Relaxed structures: FrNiBr3

One point defect at a time was put into FrNiBr3: Br-on-Ni antisite; Ni-on-Br antisite; Fr interstitial. The perfect cell has 30 atoms. Its lattice was held, and the atoms relaxed.

A neutral Br-on-Ni antisite in FrNiBr3 (P63/mmc), 30-atom cell, spin-polarized, relaxed in r2SCAN:
{"group": "R-3", "cell": {"a": 13.309, "c": 18.862}, "sites": [["Br", "3b", 0, 0, 0.5], ["Br", "18f", 0.0006, 0.8468, 0.7571], ["Br", "18f", 0.0013, 0.8368, 0.3972], ["Br", "18f", 0.0018, 0.1548, 0.9192], ["Fr", "18f", 0.002, 0.6631, 0.2446], ["Ni", "3a", 0, 0, 0], ["Ni", "6c", 0, 0, 0.1616], ["Ni", "6c", 0, 0, 0.3234]]}

A neutral Br-on-Ni antisite in FrNiBr3 (P63/mmc), 30-atom cell, spin-polarized, relaxed in PBEsol (doubtful):
{"group": "R-3", "cell": {"a": 13.019, "c": 18.498}, "sites": [["Br", "3b", 0, 0, 0.5], ["Br", "18f", 0.0005, 0.8474, 0.7574], ["Br", "18f", 0.001, 0.8328, 0.3952], ["Br", "18f", 0.0017, 0.1551, 0.9195], ["Fr", "18f", 0.0038, 0.6744, 0.576], ["Ni", "3a", 0, 0, 0], ["Ni", "6c", 0, 0, 0.1614], ["Ni", "6c", 0, 0, 0.3255]]}

A neutral Ni-on-Br antisite in FrNiBr3 (P63/mmc), 30-atom cell, spin-polarized, relaxed in r2SCAN:
30
Lattice="3.8418 -6.6543 -6.2873 -7.6837 0 -6.2873 3.8418 6.6543 -6.2873" pbc="T T T"
Ni 0.016 -0.032 -15.711
Br 0.039 -2.041 -14.11
Br -1.748 0.958 -14.132
Br 1.789 1.008 -14.15
Ni 0.022 -0.004 -12.538
Fr 0.014 -4.517 -11.062
Br 0.003 2.122 -11.12
Br -3.842 -4.66 -11.003
Br 5.937 -1.049 -10.996
Fr -3.842 2.174 -11.003
Br -2.096 5.606 -11.009
Br -1.707 -1.072 -10.908
Br 1.743 -1.048 -10.924
Fr 3.828 2.137 -10.943
Ni 0.013 0.126 -9.495
Br 2.053 -5.646 -7.856
Fr -3.913 -2.256 -7.896
Ni 0 -1.496 -7.859
Br -1.741 0.943 -7.864
Br 1.741 0.943 -7.855
Br -5.936 0.958 -7.874
Fr 0 4.397 -7.859
Br 3.803 4.613 -7.895
Fr 3.913 -2.256 -7.822
Ni 3.826 6.622 -6.295
Ni -0.013 0.126 -6.223
Br 1.707 -1.072 -4.81
Br -1.743 -1.048 -4.794
Br -0.003 2.122 -4.598
Ni -0.022 -0.004 -3.18

A neutral Ni-on-Br antisite in FrNiBr3 (P63/mmc), 30-atom cell, spin-polarized, relaxed in PBEsol:
30
Lattice="3.7582 -6.5093 -6.1659 -7.5163 0 -6.1659 3.7582 6.5093 -6.1659" pbc="T T T"
Ni 0.016 -0.049 -15.397
Br -1.723 0.919 -13.851
Br 1.762 0.98 -13.872
Br 0.047 -2.017 -13.814
Ni 0.024 -0.018 -12.288
Br 0.004 2.121 -10.934
Br -3.758 -4.575 -10.79
Fr 0.008 -4.455 -10.844
Br 5.806 -1.053 -10.783
Fr -3.758 2.121 -10.79
Br -2.048 5.456 -10.798
Br 1.703 -1.049 -10.651
Fr 3.751 2.054 -10.737
Br -1.672 -1.074 -10.637
Ni 0.013 0.207 -9.371
Fr -3.857 -2.227 -7.758
Br 3.711 4.492 -7.767
Br 1.996 -5.529 -7.709
Fr 3.857 -2.227 -7.657
Ni 0 -1.325 -7.707
Br -5.793 0.919 -7.73
Br -1.689 0.939 -7.716
Br 1.689 0.939 -7.699
Fr 0 4.314 -7.707
Ni 3.742 6.46 -6.184
Ni -0.013 0.207 -6.044
Br 1.672 -1.074 -4.778
Br -1.703 -1.049 -4.764
Br -0.004 2.121 -4.481
Ni -0.024 -0.018 -3.127

A neutral Fr interstitial in FrNiBr3 (P63/mmc), 30-atom cell, spin-polarized, relaxed in r2SCAN:
{"group": "P-1", "cell": {"a": 9.928, "b": 9.928, "c": 9.928, "alpha": 84.17, "beta": 84.17, "gamma": 84.17}, "sites": [["Br", "2i", 0.0581, 0.9037, 0.766], ["Br", "2i", 0.0908, 0.4352, 0.2502], ["Br", "2i", 0.1261, 0.2165, 0.922], ["Br", "2i", 0.203, 0.8701, 0.0883], ["Br", "2i", 0.2575, 0.4208, 0.5603], ["Br", "2i", 0.263, 0.1029, 0.3617], ["Br", "2i", 0.4029, 0.3123, 0.0894], ["Br", "2i", 0.423, 0.5967, 0.275], ["Br", "2i", 0.428, 0.7271, 0.5986], ["Fr", "1d", 0.5, 0, 0], ["Fr", "2i", 0.08, 0.755, 0.4294], ["Fr", "2i", 0.2297, 0.5795, 0.8995], ["Fr", "2i", 0.377, 0.0851, 0.669], ["Ni", "1a", 0, 0, 0], ["Ni", "1h", 0.5, 0.5, 0.5], ["Ni", "2i", 0.1641, 0.2095, 0.1593], ["Ni", "2i", 0.3309, 0.3623, 0.3228]]}

A neutral Fr interstitial in FrNiBr3 (P63/mmc), 30-atom cell, spin-polarized, relaxed in PBEsol:
{"group": "P-1", "cell": {"a": 9.722, "b": 9.722, "c": 9.722, "alpha": 84.07, "beta": 84.07, "gamma": 84.07}, "sites": [["Br", "2i", 0.0556, 0.9033, 0.7668], ["Br", "2i", 0.0907, 0.437, 0.2514], ["Br", "2i", 0.1265, 0.2159, 0.9209], ["Br", "2i", 0.2035, 0.8658, 0.0893], ["Br", "2i", 0.2566, 0.4221, 0.5622], ["Br", "2i", 0.2638, 0.1023, 0.3606], ["Br", "2i", 0.4025, 0.3144, 0.089], ["Br", "2i", 0.422, 0.5983, 0.2744], ["Br", "2i", 0.4276, 0.7271, 0.5993], ["Fr", "1d", 0.5, 0, 0], ["Fr", "2i", 0.0796, 0.7555, 0.4304], ["Fr", "2i", 0.2272, 0.5791, 0.8985], ["Fr", "2i", 0.3772, 0.0855, 0.6676], ["Ni", "1a", 0, 0, 0], ["Ni", "1h", 0.5, 0.5, 0.5], ["Ni", "2i", 0.1651, 0.2121, 0.1581], ["Ni", "2i", 0.3307, 0.3627, 0.3244]]}
